Relaxed point defects in InMgBr3 (Pnma)

Each is one defect in a periodic cell, named by the atoms that it adds and removes. Nearby atoms may have rearranged, and its site needn't be the most stable one. Unless it was free, the lattice is the bulk crystal's, which may come from another functional.

Se in place of one Br atom (Br35In12Mg12Se, charge -1), loosely relaxed in r2SCAN+rVV10:
60
Lattice="9.4171 3.9255 0 0 11.7765 0 0 -3.9255 15.2337" pbc="T T T"
Br 6.348 4.888 0.04
Br 6.354 12.767 0.034
Br 6.337 8.84 0.07
Mg 1.501 4.895 0.822
Mg 1.542 8.843 0.838
Mg 1.497 0.982 0.855
Br 9.184 6.868 1.554
Br 9.203 10.81 1.551
Br 9.207 14.71 1.55
In 5.056 2.958 2.674
In 5.061 6.831 2.665
In 5.108 10.812 2.688
Br 2.578 0.991 3.211
Br 2.601 4.914 3.16
Br 2.662 8.808 3.16
Br 7.208 8.833 4.385
Br 7.251 12.749 4.413
Br 7.375 4.906 4.469
In 0.222 6.843 4.954
In 0.548 -0.899 5.256
In 0.549 2.848 5.256
Br 4.471 2.962 6.023
Br 4.447 6.851 6.046
Br 4.444 10.782 6.023
Mg 6.16 8.842 6.742
Mg 6.178 0.962 6.751
Mg 6.208 4.905 6.755
Se 1.509 0.987 7.523
Br 1.607 4.933 7.61
Br 7.706 6.914 7.647
Br 1.598 8.785 7.6
Br 7.747 10.779 7.639
Br 7.725 2.905 7.65
Mg 3.116 2.853 8.394
Mg 3.091 10.877 8.397
Mg 3.203 6.861 8.473
Br 4.933 0.966 9.141
Br 4.906 4.889 9.129
Br 4.882 8.856 9.137
In 9.31 4.925 9.878
In 9.102 8.743 10.291
In 9.082 12.829 10.274
Br 2.14 -0.993 10.82
Br 2.202 2.948 10.837
Br 2.091 6.873 10.818
Br 6.883 10.785 12.029
Br 6.772 2.944 12.081
Br 6.796 6.876 12.057
In 4.391 0.957 12.583
In 4.387 4.92 12.588
In 4.407 8.845 12.569
Br 0.226 -2.935 13.672
Br 0.216 0.98 13.684
Br 0.237 4.893 13.675
Mg 7.906 2.951 14.411
Mg 7.906 6.86 14.392
Mg 7.933 10.794 14.405
Br 3.077 -0.998 15.2
Br 3.082 2.935 15.167
Br 3.076 6.892 15.18

Se in place of one Br atom (Br35In12Mg12Se, charge +1), loosely relaxed in r2SCAN+rVV10:
60
Lattice="9.4171 3.9255 0 0 11.7765 0 0 -3.9255 15.2337" pbc="T T T"
Br 6.38 4.979 -0.001
Br 3.111 6.886 0.007
Br 6.367 8.82 0.03
Br 6.35 12.785 0.075
Mg 1.58 1.011 0.846
Mg 1.518 4.94 0.853
Mg 1.557 8.848 0.852
Br 9.228 6.871 1.56
Br 9.2 10.839 1.582
Br 9.242 14.749 1.574
In 5.108 3.025 2.622
In 5.194 10.787 2.585
In 5.101 6.821 2.656
Br 2.674 0.997 3.198
Br 2.636 4.943 3.204
Br 2.738 8.812 3.159
Br 7.29 8.761 4.545
Br 7.242 12.786 4.515
Br 7.539 4.897 4.748
In 0.529 3.002 4.905
In 0.302 6.878 4.939
In 0.525 10.686 4.911
Br 4.384 10.701 5.956
Br 4.611 2.97 6.081
Br 4.576 6.815 6.201
Mg 6.033 0.816 6.743
Mg 6.094 8.903 6.788
Mg 6.239 4.878 6.951
Se 1.757 0.96 7.082
Br 1.548 4.949 7.548
Br 1.561 8.733 7.588
Br 7.684 10.788 7.667
Br 7.816 3.028 8.148
Br 7.761 6.71 8.212
Mg 3.086 2.935 8.299
Mg 3.082 10.748 8.319
Mg 3.135 6.831 8.528
In 0.204 0.951 9.028
Br 4.797 0.941 9.149
Br 4.837 8.887 9.192
Br 4.765 4.78 9.254
In 8.942 9.086 10.396
In 8.9 12.535 10.402
Br 1.557 -0.82 10.579
Br 1.516 2.748 10.554
Br 2.204 6.826 10.921
Br 7.023 2.986 11.969
Br 6.723 6.899 12.069
Br 6.686 10.837 12.158
In 4.498 4.838 12.634
In 4.536 1.186 12.671
In 4.317 8.849 12.674
Br 0.281 -2.951 13.68
Br 0.272 1.044 13.712
Br 0.221 4.924 13.68
Mg 8.021 2.993 14.366
Mg 7.918 6.881 14.395
Mg 7.937 10.814 14.455
Br 3.129 -0.93 15.208
Br 3.124 6.878 15.164

Se in place of one Br atom (Br35In12Mg12Se, charge +3), loosely relaxed in r2SCAN+rVV10:
60
Lattice="9.4171 3.9255 0 0 11.7765 0 0 -3.9255 15.2337" pbc="T T T"
Br 2.973 2.889 0.113
Br 6.213 8.618 0.068
Br 2.985 6.567 0.19
Br 6.241 12.69 0.153
Mg 1.482 8.662 0.846
Mg 1.485 0.843 0.855
Mg 1.217 4.709 0.895
Br 9.028 6.643 1.543
Br 9.067 10.683 1.616
Br 9.198 14.587 1.592
In 5.117 6.626 2.468
In 5.129 10.646 2.513
In 5.045 2.949 2.572
Br 2.766 8.62 3.133
Br 2.703 0.815 3.183
Br 1.979 4.438 3.67
Br 7.165 12.855 4.303
Br 7.801 8.746 4.741
Br 7.95 5.176 4.785
In 0.774 10.669 4.76
In 0.423 7.3 4.911
In 0.382 3.17 5.358
Br 4.866 3.223 6.004
Br 4.483 10.708 5.973
Br 4.751 6.988 6.152
Mg 6.062 0.92 6.575
Se 1.785 1.431 6.747
Mg 6.298 9.004 6.921
Mg 6.393 5.104 6.982
Br 1.565 5.095 7.313
Br 1.712 8.895 7.583
Br 7.754 11.045 7.653
Br 7.912 6.967 8.137
Mg 3.245 3.199 8.164
Br 7.989 3.331 8.22
Mg 3.387 10.669 8.416
Mg 3.251 6.991 8.491
In 0.438 1.129 8.881
Br 4.768 1.093 8.978
Br 4.834 4.969 9.209
Br 5.033 8.916 9.289
Br 1.721 -0.642 10.41
Br 1.644 2.919 10.382
In 8.902 9.209 10.511
In 8.798 12.691 10.503
Br 2.198 6.875 10.819
Br 6.824 2.864 11.983
Br 6.651 10.744 12.149
Br 6.517 6.796 12.156
In 4.369 1.02 12.707
In 4.33 4.726 12.654
In 4.202 8.79 12.746
Br 0.209 -3.093 13.678
Br 0.12 0.899 13.705
Br 0.133 4.742 13.704
Mg 7.895 2.819 14.337
Mg 7.774 6.727 14.424
Mg 7.876 10.663 14.449
Br 6.267 0.87 15.212
Br 3.054 6.707 15.173

Se in place of one Br atom (Br35In12Mg12Se, atomic moments summing to 0.7 μB), loosely relaxed in r2SCAN+rVV10:
60
Lattice="9.4171 3.9255 0 0 11.7765 0 0 -3.9255 15.2337" pbc="T T T"
Br 6.363 8.818 0.015
Br 6.351 12.781 0.05
Mg 1.554 0.996 0.846
Mg 1.496 4.925 0.845
Mg 1.54 8.854 0.849
Br 9.211 6.867 1.545
Br 9.183 10.83 1.56
Br 9.23 14.738 1.562
In 5.025 3.006 2.65
In 5.016 6.832 2.664
In 5.136 10.797 2.664
Br 2.628 0.995 3.202
Br 2.56 4.926 3.207
Br 2.666 8.827 3.179
Br 7.208 12.773 4.435
Br 7.415 4.89 4.55
Br 7.247 8.802 4.45
In 0.245 6.884 4.933
In 0.422 -1.023 5.115
In 0.416 2.925 5.097
Br 4.415 10.768 6.039
Br 4.468 2.953 6.051
Br 4.483 6.833 6.105
Mg 6.134 0.949 6.778
Mg 6.219 4.885 6.83
Mg 6.155 8.829 6.789
Se 1.558 0.954 7.412
Br 1.577 4.949 7.594
Br 1.59 8.754 7.616
Br 7.717 10.787 7.634
Br 7.738 2.883 7.759
Br 7.729 6.877 7.793
Mg 3.098 2.91 8.376
Mg 3.101 10.79 8.398
Mg 3.197 6.844 8.505
Br 4.847 0.963 9.168
Br 4.87 4.833 9.185
Br 4.874 8.869 9.184
In 0.157 0.955 9.646
In 9.028 8.962 10.288
In 8.994 12.628 10.311
Br 1.886 2.899 10.741
Br 1.923 -0.949 10.781
Br 2.211 6.828 10.894
Br 7.022 2.983 11.952
Br 6.768 6.876 12.029
Br 6.777 10.821 12.098
In 4.559 1.118 12.632
In 4.506 4.834 12.594
In 4.356 8.847 12.622
Br 0.278 -2.955 13.677
Br 0.261 1.033 13.694
Br 0.227 4.914 13.679
Mg 8.006 2.978 14.365
Mg 7.908 6.879 14.378
Mg 7.947 10.804 14.433
Br 3.105 -0.944 15.194
Br 6.382 1.031 15.224
Br 3.09 2.954 15.227
Br 3.111 6.875 15.158

Se in place of one Br atom (Br35In12Mg12Se, charge +2, atomic moments summing to 0.7 μB), loosely relaxed in r2SCAN+rVV10:
60
Lattice="9.4171 3.9255 0 0 11.7765 0 0 -3.9255 15.2337" pbc="T T T"
Br 6.32 4.919 0.017
Br 3.057 2.97 0.077
Br 3.063 6.774 0.092
Br 6.289 8.783 0.097
Br 6.3 12.775 0.106
Mg 1.519 8.801 0.846
Mg 1.501 0.98 0.863
Mg 1.393 4.875 0.912
Br 9.123 6.806 1.602
Br 9.141 10.819 1.597
Br 9.207 14.7 1.589
In 5.149 10.76 2.522
In 5.148 3.019 2.585
In 4.967 6.695 2.644
Br 2.763 8.777 3.149
Br 2.542 0.995 3.29
Br 2.35 4.809 3.403
Br 7.201 12.815 4.398
Br 7.734 4.938 4.749
Br 7.687 8.656 4.659
In 0.583 2.79 4.855
In 0.398 7.005 4.946
In 0.564 10.517 4.897
Br 4.5 10.655 5.919
Br 4.739 3.072 6.02
Br 4.693 6.878 6.148
Mg 6.056 0.845 6.661
Mg 6.279 8.906 6.832
Se 1.793 1.091 6.942
Mg 6.317 4.961 6.971
Br 1.599 4.994 7.358
Br 1.635 8.808 7.579
Br 7.75 10.91 7.654
Mg 3.153 3.044 8.205
Br 7.888 3.144 8.19
Br 7.822 6.799 8.198
Mg 3.216 10.748 8.28
Mg 3.173 6.872 8.471
In 0.295 1.033 8.947
Br 4.797 1 9.06
Br 4.781 4.856 9.226
Br 4.916 8.909 9.19
In 8.873 9.116 10.437
In 8.897 12.617 10.429
Br 1.647 -0.724 10.476
Br 1.578 2.827 10.453
Br 2.171 6.852 10.837
Br 6.886 2.955 12.01
Br 6.655 6.876 12.105
Br 6.678 10.822 12.145
In 4.424 4.828 12.642
In 4.28 8.844 12.646
In 4.444 1.104 12.686
Br 0.234 -2.96 13.701
Br 0.199 0.99 13.742
Br 0.192 4.88 13.689
Mg 7.922 2.955 14.378
Mg 7.861 6.84 14.418
Mg 7.909 10.783 14.448
Br 3.079 6.87 15.209
